Relaxed surfaces of Ca3Mg6Si3Ge2 (P63/m)

Miller indices refer to the conventional cell with roughly a = 7.3 Å, c = 13.1 Å. A slab's termination, or an adsorbate's site, needn't be the most stable one. Unless it was free, the lattice is the bulk crystal's, which may come from another functional.

A (11-20) slab (18 Ca, 12 Ge, 36 Mg and 18 Si atoms), relaxed in r2SCAN:
84
Lattice="12.7101 0 0 0 13.0705 0 0 0 25.9957" pbc="T T F"
Ca 1.909 3.268 7.913
Ca 6.815 3.268 7.993
Mg 1.943 7.022 8.03
Mg 1.943 12.584 8.03
Ca 10.7 3.268 8.627
Mg 6.824 7.7 8.57
Mg 9.925 7.708 8.609
Mg 6.824 11.906 8.57
Mg 9.925 11.898 8.609
Si 0.242 1.253 9.145
Si 0.242 5.282 9.145
Ge 8.445 1.045 9.165
Ge 8.445 5.49 9.165
Si 12.506 7.69 9.341
Si 12.506 11.916 9.341
Ge 4.183 7.596 9.367
Si 8.348 9.803 9.374
Ge 4.183 12.009 9.367
Si 4.38 3.268 9.546
Ca 2.044 9.803 9.811
Mg 5.748 1.033 10.347
Mg 2.785 1.152 10.288
Mg 2.785 5.383 10.288
Mg 5.748 5.502 10.347
Ca 5.699 9.803 10.8
Mg 10.857 0.839 10.943
Mg 10.857 5.696 10.943
Ca 11.038 9.803 10.877
Ca 8.048 3.268 11.378
Mg 8.236 7.249 11.364
Mg 8.236 12.357 11.364
Ca 0.631 3.268 11.487
Mg 0.541 7.587 11.999
Mg 0.541 12.018 11.999
Mg 3.606 7.672 12.134
Mg 3.606 11.933 12.134
Ca 4.332 3.268 12.532
Si 10.738 3.268 12.912
Ge 2.149 1.03 13.021
Si 6.542 1.196 12.976
Si 6.542 5.339 12.976
Ge 2.149 5.505 13.021
Ge 10.561 7.565 12.975
Si 6.168 7.731 13.02
Si 6.168 11.875 13.02
Ge 10.561 12.041 12.975
Si 1.972 9.803 13.084
Ca 8.378 9.803 13.463
Mg 9.104 1.137 13.862
Mg 9.104 5.398 13.862
Mg 12.169 1.052 13.997
Mg 12.169 5.483 13.997
Ca 12.079 9.803 14.509
Mg 4.474 0.713 14.631
Mg 4.474 5.822 14.631
Ca 4.662 9.803 14.618
Ca 1.673 3.268 15.119
Mg 1.853 7.374 15.052
Mg 1.853 12.231 15.052
Ca 7.011 3.268 15.195
Mg 6.962 7.568 15.648
Mg 6.962 12.038 15.648
Mg 9.925 7.687 15.708
Mg 9.925 11.918 15.708
Ca 10.666 3.268 16.185
Si 8.33 9.803 16.45
Ge 8.527 1.061 16.629
Si 4.362 3.268 16.622
Ge 8.527 5.474 16.629
Si 0.204 1.155 16.654
Si 0.204 5.38 16.654
Ge 4.265 7.581 16.831
Ge 4.265 12.025 16.831
Si 12.469 7.788 16.851
Si 12.469 11.817 16.851
Mg 2.785 1.173 17.386
Mg 5.886 1.165 17.425
Mg 2.785 5.363 17.386
Mg 5.886 5.37 17.425
Ca 2.011 9.803 17.369
Mg 10.767 0.487 17.966
Mg 10.767 6.049 17.966
Ca 5.895 9.803 18.003
Ca 10.801 9.803 18.083

A (11-20) slab (18 Ca, 12 Ge, 36 Mg and 18 Si atoms), relaxed in r2SCAN with the first 34 atoms held:
84
Lattice="12.7101 0 0 0 13.0705 0 0 0 25.7534" pbc="T T F"
Ca 5.824 9.803 10.859
Ca 11.096 9.803 10.905
Mg 10.696 1.013 11.179
Mg 10.696 5.522 11.179
Mg 8.369 7.548 11.211
Mg 8.369 12.058 11.211
Ca 0.531 3.268 11.53
Ca 7.969 3.268 11.484
Mg 0.568 7.548 12.014
Mg 0.568 12.058 12.014
Mg 3.773 7.548 12.195
Mg 3.773 12.058 12.195
Ca 4.21 3.268 12.404
Ge 2.118 1.056 13.029
Si 6.355 1.204 13.029
Si 10.592 3.268 13.029
Si 6.355 5.331 13.029
Ge 2.118 5.479 13.029
Ge 10.592 7.592 13.029
Si 6.355 7.739 13.029
Si 2.118 9.803 13.029
Si 6.355 11.866 13.029
Ge 10.592 12.014 13.029
Ca 8.5 9.803 13.655
Mg 8.937 1.013 13.864
Mg 8.937 5.522 13.864
Mg 12.142 1.013 14.045
Mg 12.142 5.522 14.045
Ca 12.179 9.803 14.528
Ca 4.741 9.803 14.574
Mg 4.341 1.013 14.848
Mg 4.341 5.522 14.848
Mg 2.014 7.548 14.88
Mg 2.014 12.058 14.88
Mg 4.24 1.087 7.657
Mg 4.24 5.448 7.657
Mg 1.781 6.911 7.731
Mg 1.781 12.695 7.731
Ca 1.646 3.268 7.785
Ca 6.996 3.268 7.973
Mg 6.867 7.672 8.516
Mg 6.867 11.933 8.516
Mg 10.058 7.619 8.619
Mg 10.058 11.986 8.619
Ca 10.645 3.268 8.729
Ge 8.466 1.03 9.261
Si 0.075 1.228 9.269
Si 4.413 3.268 9.325
Si 0.075 5.307 9.269
Ge 8.466 5.506 9.261
Ge 4.197 7.597 9.332
Si 12.611 7.722 9.329
Si 8.431 9.803 9.285
Si 12.611 11.884 9.329
Ge 4.197 12.009 9.332
Ca 2.115 9.803 9.762
Mg 2.636 1.079 10.255
Mg 2.636 5.456 10.255
Mg 5.803 0.965 10.4
Mg 5.803 5.571 10.4
Ca 6.99 3.268 15.164
Ca 1.59 3.268 15.281
Mg 7.038 7.521 15.684
Mg 7.038 12.085 15.684
Mg 10.126 7.46 16.006
Mg 10.126 12.145 16.006
Ca 10.58 3.268 16.391
Si 0.278 1.001 16.588
Ge 8.495 1.105 16.618
Ge 8.495 5.43 16.618
Si 0.278 5.534 16.588
Si 8.539 9.803 16.595
Si 4.311 3.268 16.704
Ge 4.361 7.59 16.783
Si 0.008 7.819 16.803
Si 0.008 11.787 16.803
Ge 4.361 12.016 16.783
Mg 2.787 1.052 17.428
Mg 2.787 5.483 17.428
Ca 2.213 9.803 17.41
Mg 5.951 1.175 17.457
Mg 5.951 5.36 17.457
Ca 6.009 9.803 18.005
Ca 11.043 9.803 18.116

A (11-23) slab (24 Ca, 16 Ge, 48 Mg and 24 Si atoms), relaxed in r2SCAN:
112
Lattice="12.7101 0 0 6.355 17.0879 0 0 0 24.9906" pbc="T T F"
Mg 14.82 7.321 7.523
Ge 8.364 4.043 7.621
Ge 8.453 15.597 7.708
Ca 0.556 1.035 7.835
Ca 7.944 1.004 7.768
Si 12.759 3.948 7.831
Si 12.879 15.451 7.773
Si 14.772 9.978 7.86
Mg 8.304 13.021 7.998
Ca 8.468 9.725 8.113
Mg 10.058 6.051 8.197
Mg 7.021 6.294 8.212
Mg 13.217 12.529 8.173
Mg 2.591 3.932 8.266
Ca 4.289 0.398 8.364
Mg 16.344 12.016 8.423
Mg 5.916 14.868 8.44
Mg 15.336 15.019 8.435
Si 12.688 6.102 8.734
Ca 12.181 9.061 8.741
Si 6.221 11.623 8.746
Mg 10.561 2.848 8.821
Mg 5.874 3.697 8.763
Ge 4.263 5.959 8.781
Ca 4.689 8.995 8.796
Mg 10.723 14.356 8.83
Ge 10.561 11.597 8.995
Si 10.641 0.04 9.058
Si 8.436 7.635 10.201
Si 6.364 1.612 10.317
Ge 2.193 1.856 10.329
Mg 8.388 4.438 10.331
Ge 14.891 13.192 10.503
Mg 14.658 10.451 10.566
Si 6.451 13.227 10.577
Mg 13.163 4.026 10.694
Ca 8.058 15.862 10.69
Ca 14.798 7.201 10.759
Ca 13.23 15.795 10.793
Mg 8.973 1.23 11.05
Mg 3.66 4.051 11.112
Mg 6.854 10.161 11.054
Mg 12.167 12.502 11.123
Mg 9.045 12.662 11.108
Mg 12.172 1.184 11.215
Mg 10.073 9.805 11.163
Ca 5.814 6.586 11.441
Ca 16.979 15.242 11.403
Ca 11.071 6.537 11.477
Ge 10.573 3.406 11.703
Si 6.257 3.548 11.769
Si 12.615 9.062 11.751
Ge 4.231 9.199 11.802
Mg 17.063 11.942 11.797
Mg 4.361 0.705 11.878
Si 10.692 14.807 11.987
Si 2.018 5.188 13.003
Mg 1.994 2.202 13.113
Mg 8.357 8.053 13.193
Ge 8.479 10.796 13.188
Si 12.805 10.933 13.24
Si 6.453 16.447 13.222
Ge 14.847 16.589 13.287
Ca 6.896 13.409 13.55
Ca 14.35 13.458 13.514
Ca 8.441 4.753 13.587
Mg 6.893 1.723 13.776
Mg 15.347 10.19 13.827
Mg 10.092 1.677 13.94
Mg 3.665 7.333 13.883
Mg 13.253 7.493 13.868
Mg 5.856 9.834 13.937
Mg 9.05 15.944 13.879
Ca 12.191 4.2 14.197
Ca 10.622 12.794 14.232
Ca 4.652 4.133 14.301
Mg 12.257 15.969 14.297
Si 6.259 6.768 14.414
Mg 10.762 9.544 14.424
Ge 10.529 6.803 14.487
Ge 4.162 1.051 14.662
Si 12.701 1.295 14.673
Mg 17.032 15.557 14.659
Si 16.984 12.36 14.79
Si 8.424 2.867 15.933
Ge 14.859 8.398 15.996
Mg 8.504 0.059 16.17
Mg 14.697 5.639 16.161
Si 6.489 8.372 16.244
Ca 13.24 10.934 16.249
Ca 8.021 11 16.195
Ge 8.447 14.036 16.21
Mg 6.837 16.298 16.228
Si 12.732 13.893 16.257
Ca 2.066 2.509 16.626
Mg 10.084 4.976 16.556
Mg 6.794 5.127 16.55
Mg 9.076 7.979 16.568
Mg 10.119 16.063 16.724
Mg 12.203 7.466 16.818
Mg 5.689 13.701 16.778
Mg 15.363 13.944 16.794
Ca 4.242 10.27 16.877
Mg 4.406 6.974 16.992
Si 10.648 10.017 17.13
Ca 5.799 1.872 17.155
Ca 11.121 1.903 17.223
Si 12.541 4.544 17.218
Si 12.661 16.047 17.159
Ge 4.257 4.398 17.282
Ge 17.056 15.952 17.37
Mg 10.6 12.674 17.467

A (10-12) slab (18 Ca, 12 Ge, 36 Mg and 18 Si atoms), relaxed in r2SCAN with the first 34 atoms held:
84
Lattice="7.3382 0 0 0 18.2314 0 0 0 28.9406" pbc="T T F"
Mg 5.488 4.262 11.809
Ge 3.669 13.336 11.915
Ge 0 10.345 11.961
Mg 5.519 1.187 12.066
Mg 6.504 12.982 12.217
Ca 5.168 16.028 12.318
Mg 2.653 0.18 13.102
Mg 0.835 3.036 13.071
Ca 1.545 15.273 13.095
Ge 3.669 2.744 13.434
Si 3.669 8.762 13.376
Si 0 17.878 13.376
Si 0 5.806 13.456
Ca 3.044 5.787 13.475
Mg 1.85 11.755 13.478
Mg 1.016 8.503 13.917
Mg 6.322 10.748 14.514
Mg 5.488 7.495 14.953
Si 0 13.445 14.975
Ca 4.294 13.463 14.956
Ge 3.669 16.507 14.998
Si 0 1.373 15.055
Si 3.669 10.488 15.055
Mg 4.685 0.839 15.329
Ca 5.793 3.977 15.337
Mg 6.504 16.215 15.361
Ca 2.17 3.222 16.113
Mg 0.835 6.269 16.215
Mg 1.819 18.063 16.365
Ge 3.669 5.914 16.517
Ge 0 8.906 16.471
Mg 1.85 14.988 16.622
Mg 2.835 8.551 16.773
Ca 1.499 11.598 16.875
Mg 1.876 5.865 7.982
Si 3.596 4.057 8.523
Ca 5.063 1.584 8.646
Mg 4.591 7.662 8.59
Mg 6.065 4.814 8.831
Ge 7.24 7.186 8.925
Ca 6.787 10.203 8.865
Si 3.806 10.151 9.045
Mg 4.579 12.73 9.134
Mg 5.292 15.731 9.064
Si 7.184 13.089 9.377
Mg 2.633 15.077 9.953
Mg 1.982 11.758 10.313
Ge 7.252 2.7 10.392
Si 3.627 5.727 10.38
Si 3.733 17.841 10.388
Ca 0.681 17.963 10.439
Si 0.068 15.081 10.533
Mg 2.699 2.576 10.625
Ca 2.131 8.388 10.721
Mg 0.909 5.318 10.872
Ca 5.795 7.677 11.561
Mg 4.557 10.68 11.633
Mg 6.391 13.944 17.564
Ca 5.207 10.813 17.724
Mg 4.487 16.79 17.682
Si 3.611 1.244 17.997
Ca 6.711 1.388 18.018
Si 0.058 4.37 17.99
Mg 5.444 7.355 18.019
Ge 0.027 16.487 18.016
Si 3.693 13.502 18.118
Mg 4.736 4.246 18.486
Mg 2.474 6.183 19.172
Si 3.565 8.956 19.442
Ca 0.577 8.982 19.489
Ge 0.082 12.015 19.533
Mg 1.278 14.382 19.601
Mg 1.802 2.976 19.708
Si 7.189 6.121 19.667
Mg 2.729 11.478 19.872
Si 3.725 15.245 19.912
Ca 2.027 17.788 19.907
Mg 5.38 13.291 20.413
Mg 4.602 1.946 20.509
Ca 5.986 17.02 20.644
Ge 7.219 1.389 21.044
Ge 3.705 4.406 20.998
Mg 6.496 3.993 21.09
Ca 4.864 6.996 21.279

A (11-22) slab (24 Ca, 16 Ge, 48 Mg and 24 Si atoms), relaxed in r2SCAN with the first 43 atoms held:
112
Lattice="12.7101 0 0 0 14.9895 0 0 0 28.2995" pbc="T T F"
Ca 8.5 2.853 11.737
Si 6.355 4.959 12.202
Si 0 12.453 12.202
Ge 10.592 5.087 12.274
Ge 8.473 12.582 12.274
Mg 6.923 14.884 12.401
Ca 4.741 2.403 12.539
Ca 12.179 2.425 12.498
Mg 10.128 14.795 12.559
Ca 7.969 9.614 13.044
Mg 2.582 12.212 13.023
Ca 0.531 9.591 13.084
Mg 5.787 12.123 13.181
Ge 2.118 6.93 13.308
Ge 4.237 14.424 13.308
Si 6.355 7.058 13.381
Si 0 14.553 13.381
Ca 4.21 9.164 13.846
Mg 2.014 4.219 13.909
Mg 10.696 11.73 13.881
Mg 8.937 6.483 14.015
Mg 12.142 6.394 14.173
Si 8.473 1.363 14.391
Si 10.592 8.858 14.391
Mg 6.923 3.826 14.609
Mg 10.128 3.738 14.767
Ca 2.145 1.057 14.936
Mg 4.341 6.001 14.873
Mg 8.369 13.48 14.9
Si 0 3.162 15.401
Si 6.355 10.657 15.401
Ge 4.237 3.291 15.473
Ge 2.118 10.786 15.473
Mg 0.568 13.087 15.6
Ca 5.824 0.629 15.698
Ca 11.096 0.607 15.738
Mg 3.773 12.999 15.759
Ca 1.614 7.818 16.243
Mg 8.937 10.415 16.222
Ca 6.886 7.795 16.283
Mg 12.142 10.327 16.38
Ge 8.473 5.133 16.508
Ge 10.592 12.628 16.508
Mg 1.488 8.58 7.872
Si 8.449 4.981 8.23
Mg 6.903 7.143 8.357
Mg 9.973 7.19 8.427
Mg 8.499 2.343 8.52
Ca 2.125 5.077 8.515
Mg 4.084 9.51 8.607
Si 12.545 6.841 8.939
Ge 4.301 6.865 9.095
Si 6.308 14.181 9.091
Ge 2.061 14.316 9.135
Mg 0.752 1.641 9.312
Mg 3.844 1.244 9.375
Ca 5.821 4.222 9.378
Ca 11.069 4.295 9.368
Ca 1.59 11.447 9.756
Ca 6.932 11.435 9.883
Mg 8.78 14.377 9.875
Ge 10.664 1.336 9.977
Si 6.461 1.356 10.04
Ge 8.435 8.771 10.037
Si 0.029 8.921 10.183
Mg 12.275 14.172 10.242
Ca 10.555 10.946 10.612
Mg 4.268 13.357 10.575
Mg 8.357 6.022 10.793
Mg 2.585 8.291 10.861
Si 2.177 3.283 10.958
Mg 5.811 8.205 10.968
Si 4.296 10.635 11.172
Mg 0.538 5.729 11.378
Mg 3.804 5.584 11.576
Mg 10.713 7.788 11.622
Mg 2.068 0.227 11.737
Si 0.058 5.29 16.477
Si 6.375 12.787 16.564
Ca 10.554 7.306 17.043
Mg 4.289 9.971 17.04
Mg 2.558 4.591 17.244
Mg 8.309 2.474 17.327
Mg 5.784 4.541 17.337
Si 2.117 14.524 17.48
Si 4.186 6.942 17.814
Mg 0.628 1.94 17.851
Mg 10.785 4.166 17.933
Mg 3.711 1.866 18.193
Mg 2.107 11.872 18.173
Ca 8.536 14.261 18.195
Mg 6.785 11.048 18.518
Si 6.291 1.204 18.663
Ge 10.675 1.442 18.725
Si 12.588 8.853 18.699
Ge 8.404 8.899 18.788
Mg 10.293 10.849 18.899
Ca 12.25 13.815 18.928
Ca 4.702 13.76 18.985
Ca 7.983 5.887 19.393
Ca 0.58 6.002 19.386
Mg 2.479 9.034 19.394
Mg 5.605 8.574 19.455
Si 6.635 3.312 19.611
Ge 4.304 10.899 19.64
Si 0.072 11.009 19.649
Ge 2.025 3.382 19.651
Mg 10.555 7.88 20.234
Mg 9.163 3.046 20.323
Ca 4.263 4.974 20.257
Mg 12.219 3.101 20.406
Si 10.644 5.266 20.485

A (10-11) slab (12 Ca, 8 Ge, 24 Mg and 12 Si atoms), relaxed in r2SCAN:
56
Lattice="7.3382 0 0 3.6691 14.5335 0 0 0 26.3142" pbc="T T F"
Mg 4.914 4.866 7.836
Si 7.274 6.055 7.894
Ca 6.852 2.202 8.044
Si 3.844 2.307 8.203
Mg 8.275 14.214 8.414
Mg 5.567 12.223 8.476
Mg 1.903 4.43 8.726
Ge 3.575 13.779 8.91
Ca 5.387 8.28 8.996
Si 7.29 10.557 9.459
Mg 9.721 11.477 9.615
Ge 3.726 5.974 9.972
Ca 8.88 7.989 9.96
Ca 2.12 0.934 10.217
Mg 6.529 5.581 10.362
Mg 4.513 3.408 10.633
Si 7.298 12.731 10.715
Ge 7.382 3.034 10.884
Ca 5.813 0.413 11.3
Mg 4.577 12.523 11.414
Ge 3.638 9.922 11.674
Mg 1.822 4.966 11.755
Mg 6.478 9.835 11.999
Si 7.379 7.027 12.582
Ca 4.31 7.064 12.619
Mg 9.183 11.811 12.732
Si 3.623 1.974 12.793
Mg 6.385 4.296 13.114
Mg 0.953 1.901 13.2
Si 3.715 4.223 13.521
Mg 9.162 8.92 13.582
Si 3.628 13.703 13.732
Ca 6.697 13.666 13.695
Mg 4.53 10.896 14.315
Mg 5.516 1.231 14.559
Ge 7.369 10.808 14.641
Mg 6.43 8.207 14.9
Ca 1.525 5.784 15.014
Ge 7.294 3.163 15.43
Si 3.709 7.999 15.599
Mg 2.826 2.789 15.681
Mg 0.81 0.616 15.952
Ca 5.218 5.263 16.097
Ge 3.613 0.223 16.342
Ca 9.466 12.742 16.354
Mg 8.624 9.253 16.699
Si 3.717 10.173 16.855
Ca 5.621 12.45 17.318
Ge 7.432 6.952 17.404
Mg 5.435 1.767 17.588
Mg 5.44 8.507 17.838
Mg 2.732 6.517 17.9
Si 3.494 3.89 18.111
Ca 7.825 3.995 18.27
Si 0.064 0.142 18.42
Mg 2.424 1.331 18.478

A (10-13) slab (18 Ca, 12 Ge, 36 Mg and 18 Si atoms), relaxed in r2SCAN:
84
Lattice="7.3382 0 0 3.6691 23.1153 0 0 0 25.7719" pbc="T T F"
Ca 1.345 4.3 7.699
Mg 5.428 11.179 8.036
Mg 8.805 19.943 8.037
Ca 6.02 15.084 8.169
Mg 10.124 22.743 8.195
Mg 2.582 7.402 8.362
Si 7.528 22.228 8.408
Si 7.394 6.71 8.536
Mg 8.255 10.124 8.864
Ge 7.327 17.626 8.887
Ca 4.283 2.005 8.98
Si 7.331 2.079 9.061
Ge 3.544 9.784 9.097
Mg 4.473 17.938 9.183
Si 7.161 12.613 9.401
Ge 3.612 5.025 9.516
Ge 3.672 20.465 9.519
Mg 6.419 20.137 9.686
Mg 6.352 4.578 9.836
Ca 2.879 12.687 9.799
Si 3.778 15.494 10.065
Mg 8.483 15.577 10.333
Mg 4.707 7.45 10.428
Si 7.316 8.148 10.381
Ca 5.287 23.039 10.37
Mg 9.108 18.771 10.763
Mg 1.811 3.203 10.92
Mg 1.69 6.202 11.175
Ca 8.907 22.125 11.169
Ca 5.749 10.501 11.259
Mg 5.614 13.956 11.326
Mg 6.393 17.451 11.499
Mg 6.364 2.023 11.694
Ca 2.149 9.64 11.832
Si 3.712 1.499 11.877
Si 3.692 17.115 11.88
Mg 4.471 4.745 12.229
Ca 4.333 20.032 12.485
Ge 7.266 4.48 12.573
Si 7.334 19.968 12.632
Ge 3.621 12.212 12.769
Mg 8.146 12.602 12.873
Mg 2.862 14.811 12.899
Ge 7.387 15.201 13.003
Si 3.674 7.445 13.14
Ge 3.741 22.933 13.199
Ca 6.675 7.382 13.287
Mg 6.536 22.668 13.543
Si 3.626 2.799 13.894
Si 7.316 10.299 13.892
Ca 8.859 17.773 13.94
Mg 0.974 2.275 14.078
Mg 4.615 9.962 14.273
Mg 5.393 13.458 14.445
Ca 5.258 16.912 14.513
Ca 2.1 5.289 14.603
Mg 9.317 21.212 14.597
Mg 5.527 1.096 14.852
Mg 1.899 8.643 15.009
Mg 6.3 19.964 15.344
Ca 5.72 4.375 15.402
Mg 2.524 11.836 15.439
Si 3.691 19.265 15.391
Si 7.229 11.919 15.707
Mg 4.655 22.835 15.936
Ca 8.128 14.726 15.972
Mg 4.588 7.277 16.086
Ge 7.336 6.948 16.253
Ge 7.395 22.389 16.256
Si 3.847 14.8 16.37
Mg 6.535 9.475 16.589
Si 7.346 2.219 16.71
Ge 7.463 17.629 16.675
Ca 3.055 2.293 16.792
Ge 3.68 9.788 16.885
Mg 2.752 17.289 16.908
Si 3.613 20.704 17.236
Si 3.479 5.186 17.364
Mg 8.425 20.012 17.41
Mg 0.883 4.67 17.577
Ca 4.988 12.329 17.603
Mg 2.202 7.47 17.734
Mg 5.58 16.234 17.736
Ca 5.994 -0.002 18.073

A (20-23) slab (24 Ca, 16 Ge, 48 Mg and 24 Si atoms), relaxed in r2SCAN:
112
Lattice="7.3382 0 0 3.6691 32.3547 0 0 0 25.796" pbc="T T F"
Mg 1.453 3.893 7.813
Mg 5.655 11.293 8.531
Si 7.186 29.786 8.472
Ca 5.791 32.303 8.539
Ca 5.033 7.588 8.772
Mg 8.324 13.096 8.802
Ca 3.229 15.655 8.782
Mg 4.773 28.846 8.816
Ge 3.621 4.931 8.858
Si 3.731 18.61 8.872
Ge 3.578 26.5 8.864
Mg 8.501 18.149 9.024
Si 7.61 15.61 9.067
Ca 4.106 23.578 9.11
Mg 6.395 4.626 9.207
Ge 3.606 12.637 9.23
Mg 6.288 26.148 9.236
Ge 7.276 1.922 9.297
Si 7.281 9.417 9.292
Mg 6.308 20.923 9.349
Ca 9.299 31.612 9.34
Mg 4.46 2.45 9.478
Si 7.029 23.528 9.539
Ca 1.5 6.9 9.61
Mg 2.382 10.304 9.557
Si 3.686 20.698 9.745
Mg 8.991 28.229 9.709
Mg 5.774 17.389 9.994
Mg 9.003 25.263 10.493
Mg 1.772 3.58 10.693
Ca 5.845 14.072 10.839
Si 7.319 11.352 10.869
Si 3.534 0.55 11.079
Ge 7.396 19.217 11.303
Ge 3.623 8.452 11.392
Ca 8.768 22.003 11.387
Mg 4.377 27.174 11.384
Mg 0.853 0.335 11.525
Mg 4.604 11.061 11.472
Si 3.543 30.02 11.462
Ca 6.631 29.961 11.455
Mg 8.278 16.511 11.626
Mg 6.495 8.343 11.724
Ca 2.158 13.514 11.748
Mg 2.89 18.892 11.671
Ca 4.275 5.467 11.825
Ge 3.77 16.203 11.775
Ge 7.291 26.985 11.772
Mg 6.358 2.753 11.859
Si 7.325 5.477 11.859
Mg 6.191 24.49 12.007
Si 3.45 23.989 12.164
Si 3.695 2.616 12.333
Ca 5.254 21.383 12.313
Mg 1.859 10.2 12.661
Mg 9.1 31.848 12.73
Mg 1.81 7.176 13.135
Mg 5.576 17.882 13.066
Si 7.312 14.759 13.463
Ca 9.422 28.347 13.483
Si 3.888 25.742 13.632
Mg 8.485 25.241 13.789
Si 3.683 11.899 13.937
Mg 4.65 14.623 13.937
Ge 7.237 1.173 14.021
Ca 1.511 3.862 14.049
Ca 6.732 11.908 13.971
Ge 7.385 22.746 14.025
Mg 4.512 9.033 14.072
Mg 4.448 30.838 14.125
Mg 2.73 0.864 14.17
Mg 6.403 6.314 14.324
Mg 2.816 17.04 14.271
Si 3.796 19.711 14.334
Ca 8.046 19.769 14.341
Ge 7.385 8.924 14.404
Mg 2.961 22.557 14.412
Ca 5.908 27.728 14.409
Ge 7.281 30.513 14.493
Si 7.473 16.825 14.717
Si 3.689 6.024 14.927
Ca 5.162 3.303 14.957
Mg 1.897 13.796 15.103
Mg 5.673 24.467 15.303
Mg 8.903 32.341 15.802
Mg 5.685 21.502 16.087
Si 3.652 29.033 16.051
Mg 1.287 7.072 16.239
Ca 2.169 10.476 16.186
Mg 6.547 14.925 16.318
Si 7.647 26.203 16.257
Mg 8.368 28.807 16.447
Si 3.727 7.958 16.504
Ge 3.731 15.454 16.499
Ca 5.378 18.119 16.456
Ge 7.401 4.739 16.566
Mg 4.613 12.749 16.589
Mg 8.388 23.582 16.56
Si 3.397 1.766 16.729
Ca 3.232 26.153 16.686
Mg 6.175 31.582 16.772
Ge 7.386 12.445 16.938
Ge 3.76 23.231 16.932
Si 3.607 31.12 16.924
Ca 0.44 1.721 17.015
Mg 2.683 4.28 16.994
Ca 5.975 9.787 17.024
Mg 2.565 20.884 16.98
Mg 5.352 6.082 17.265
Ca 8.886 17.427 17.257
Si 7.49 19.944 17.324
Mg 2.216 13.483 17.983

A (11-21) slab (18 Ca, 12 Ge, 36 Mg and 18 Si atoms), relaxed in r2SCAN with the first 32 atoms held:
84
Lattice="12.7101 0 0 6.355 13.5757 0 0 0 25.8074" pbc="T T F"
Mg 6.923 9.9 11.043
Mg 2.582 3.108 11.058
Mg 5.787 3.059 11.232
Mg 10.128 9.851 11.217
Si 8.473 7.455 11.411
Ca 0.531 0.576 11.734
Ca 7.969 0.589 11.69
Mg 10.696 2.842 12.005
Ca 14.855 7.286 12.013
Si 12.71 9.441 11.969
Ge 16.947 9.584 12.009
Ca 4.21 0.34 12.575
Mg 8.369 4.784 12.583
Ge 8.473 11.618 12.58
Si 12.71 11.76 12.62
Ca 5.824 7.05 12.854
Ca 11.096 7.037 12.899
Si 10.592 0.171 13.177
Mg 13.278 4.567 13.356
Mg 15.292 11.35 13.371
Mg 3.773 4.518 13.531
Mg 5.787 11.301 13.546
Si 6.355 2.158 13.735
Ge 2.118 2.3 13.775
Mg 8.369 9.126 13.802
Ge 10.592 4.334 14.346
Mg 10.696 11.084 14.319
Si 6.355 4.476 14.386
Mg 8.937 2.116 14.59
Mg 13.278 8.909 14.575
Mg 16.483 8.86 14.75
Mg 12.142 2.067 14.765
Mg 13.212 10.596 7.722
Mg 16.287 10.654 7.781
Si 14.789 8.452 8.127
Ca 1.696 1.603 8.193
Ca 6.918 1.519 8.296
Ca 8.437 8.712 8.348
Mg 4.426 3.841 8.643
Ge 10.666 10.483 8.553
Si 6.104 10.586 8.579
Ge 14.785 12.623 8.939
Si 6.439 12.886 8.921
Ca 10.608 1.356 8.985
Mg 14.697 5.855 9.025
Ca 4.711 8.072 9.326
Ca 12.167 8.055 9.378
Si 4.323 1.261 9.637
Mg 8.964 12.262 9.596
Mg 7.019 5.54 9.818
Mg 12.105 12.3 9.944
Si 12.775 3.212 10.006
Mg 10.089 5.375 10.119
Ge 8.471 3.246 10.196
Mg 14.709 10.145 10.357
Mg 17.137 11.979 10.575
Ge 4.233 5.395 10.818
Si 12.683 5.464 10.799
Si 14.745 6.414 14.955
Ca 7.945 13.132 15.265
Ca 13.277 13.159 15.266
Mg 4.313 1.869 15.474
Ca 8.491 6.274 15.614
Si 6.29 8.368 15.615
Ge 10.619 8.565 15.615
Mg 2.145 3.864 16.236
Ge 14.851 10.605 16.18
Si 6.461 10.719 16.162
Ca 12.097 6.003 16.375
Ca 16.891 12.884 16.39
Ca 4.743 5.967 16.557
Mg 6.792 3.245 16.69
Si 10.583 12.687 16.704
Mg 9.012 10.418 16.819
Mg 12.162 10.47 16.935
Mg 14.824 8.079 17.117
Ge 8.352 1.192 17.274
Si 12.754 1.225 17.311
Mg 10.195 2.938 17.362
Mg 4.588 9.533 17.512
Si 12.678 3.468 17.648
Ge 4.323 3.272 17.846
Mg 2.67 1.186 17.949
Mg 5.747 0.94 18.055
